Relaxed structures: C2/c LuNbO4(010) on P21/c TaON(100)

1 cell of LuNbO4(010) on 1 of TaON(100), with [001] along [010]; the film is strained by +3.8% and −3.0% in the plane and −0.1% along its normal. The learned potential PET-MAD placed the film on the substrate, for up to three pairs of terminations. DFT then relaxed up to 6 Å on each side of the interface, with the rest of the substrate held and the rest of the film rigid, and the same atoms of each slab alone.

The interface (8 Lu, 16 N, 8 Nb, 48 O and 16 Ta atoms), relaxed in r2SCAN+rVV10:
96
Lattice="5.0313 0 0 0 5.1739 0 0 0 53.76" pbc="T T F"
O 1.169 0.209 6.704
O 1.349 2.797 6.704
Ta 2.158 1.401 7.846
Ta 0.357 3.987 7.849
N 3.767 0.172 8.437
N 3.779 2.757 8.439
N 1.295 0.059 9.191
N 1.22 2.645 9.192
Ta 4.754 1.399 9.806
Ta 2.793 3.986 9.804
O 3.395 2.288 10.932
O 4.152 4.875 10.931
O 0.858 1.373 11.584
O 1.659 3.96 11.583
Ta 2.291 2.242 12.688
Ta 0.225 4.829 12.688
N 3.742 0.995 13.419
N 3.805 3.582 13.419
N 1.29 0.886 13.979
N 1.226 3.473 13.979
Ta 4.807 2.226 14.71
Ta 2.74 4.813 14.71
O 4.168 0.496 15.834
O 3.379 3.083 15.834
O 0.864 2.208 16.452
O 1.652 4.795 16.452
Ta 0.225 0.478 17.576
Ta 2.291 3.065 17.576
N 3.742 1.818 18.307
N 3.805 4.405 18.307
N 1.29 1.709 18.866
N 1.226 4.296 18.866
Ta 2.74 0.463 19.598
Ta 4.807 3.049 19.598
O 4.174 1.315 20.716
O 3.378 3.903 20.72
O 1.653 0.444 21.342
O 0.87 3.031 21.344
Ta 0.237 1.311 22.463
Ta 2.284 3.889 22.468
N 3.81 0.047 23.166
N 3.735 2.624 23.157
N 1.301 2.549 23.777
N 1.213 5.143 23.767
Ta 2.772 1.282 24.476
Ta 4.771 3.898 24.455
O 4.237 2.132 25.549
O 3.23 4.618 25.532
O 1.942 1.665 26.36
O 0.44 4.345 26.395
Lu 3.511 3.185 27.283
Nb 1.015 0.542 27.509
O 4.903 1.842 28.329
O 2.158 4.508 28.432
O 4.612 4.501 28.94
O 2.424 1.856 28.965
Nb 3.506 0.583 29.884
Lu 0.996 3.173 30.01
O 4.773 1.496 30.933
O 2.267 4.857 30.967
O 2.234 2.283 31.665
O 4.791 4.077 31.666
Lu 0.998 0.592 32.613
Nb 3.512 3.18 32.694
O 4.53 1.903 33.635
O 2.501 4.458 33.637
O 2.013 1.902 34.304
O 5.017 4.458 34.304
Nb 0.997 3.178 35.247
Lu 3.514 0.593 35.328
O 4.75 2.281 36.276
O 2.275 4.077 36.274
O 2.275 1.49 37.014
O 4.749 4.87 37.013
Nb 0.997 0.593 38.042
Lu 3.513 3.179 37.961
O 5.017 1.871 38.985
O 2.014 4.49 38.983
O 2.502 1.872 39.652
O 4.529 4.489 39.652
Nb 3.513 0.591 40.595
Lu 0.998 3.18 40.676
O 4.791 1.489 41.622
O 2.234 4.868 41.624
O 2.234 2.264 42.396
O 4.79 4.094 42.395
Lu 0.995 0.593 43.342
Nb 3.512 3.18 43.411
O 4.523 1.887 44.326
O 2.498 4.47 44.324
O 2.044 1.865 45.114
O 4.972 4.488 45.108
Lu 3.509 0.592 46.012
Nb 0.99 3.176 46.022
O 4.869 2.111 46.986
O 2.134 4.246 46.984

The strained slab of C2/c LuNbO4(010) alone (8 Lu, 8 Nb and 32 O atoms), relaxed in r2SCAN+rVV10:
48
Lattice="5.0313 0 0 0 5.1739 0 0 0 34.56" pbc="T T F"
O 2.157 1.653 7.003
O 4.88 4.71 7.003
Nb 1.003 0.594 7.96
Lu 3.519 3.181 7.981
O 4.983 1.92 8.863
O 2.055 4.442 8.862
O 2.51 1.892 9.637
O 4.529 4.471 9.637
Nb 3.521 0.596 10.553
Lu 1.005 3.183 10.606
O 4.809 1.513 11.555
O 2.234 4.852 11.554
O 2.243 2.286 12.302
O 4.8 4.08 12.303
Lu 1.007 0.595 13.25
Nb 3.522 3.183 13.331
O 4.54 1.907 14.272
O 2.51 4.461 14.274
O 2.023 1.905 14.941
O 5.027 4.462 14.941
Nb 1.006 3.181 15.883
Lu 3.523 0.596 15.965
O 4.76 2.284 16.913
O 2.284 4.08 16.91
O 4.759 4.873 17.65
O 2.285 1.493 17.651
Lu 3.523 3.182 18.598
Nb 1.006 0.596 18.679
O 5.026 1.874 19.622
O 2.024 4.494 19.62
O 2.511 1.875 20.289
O 4.539 4.492 20.289
Nb 3.522 0.594 21.231
Lu 1.008 3.183 21.313
O 4.8 1.493 22.258
O 2.244 4.871 22.261
O 2.243 2.267 23.033
O 4.8 4.097 23.032
Lu 1.005 0.596 23.978
Nb 3.521 3.184 24.047
O 4.533 1.89 24.962
O 2.507 4.473 24.96
O 4.982 4.491 25.745
O 2.054 1.868 25.751
Lu 3.519 0.596 26.648
Nb 0.999 3.179 26.659
O 4.878 2.114 27.622
O 2.144 4.249 27.621
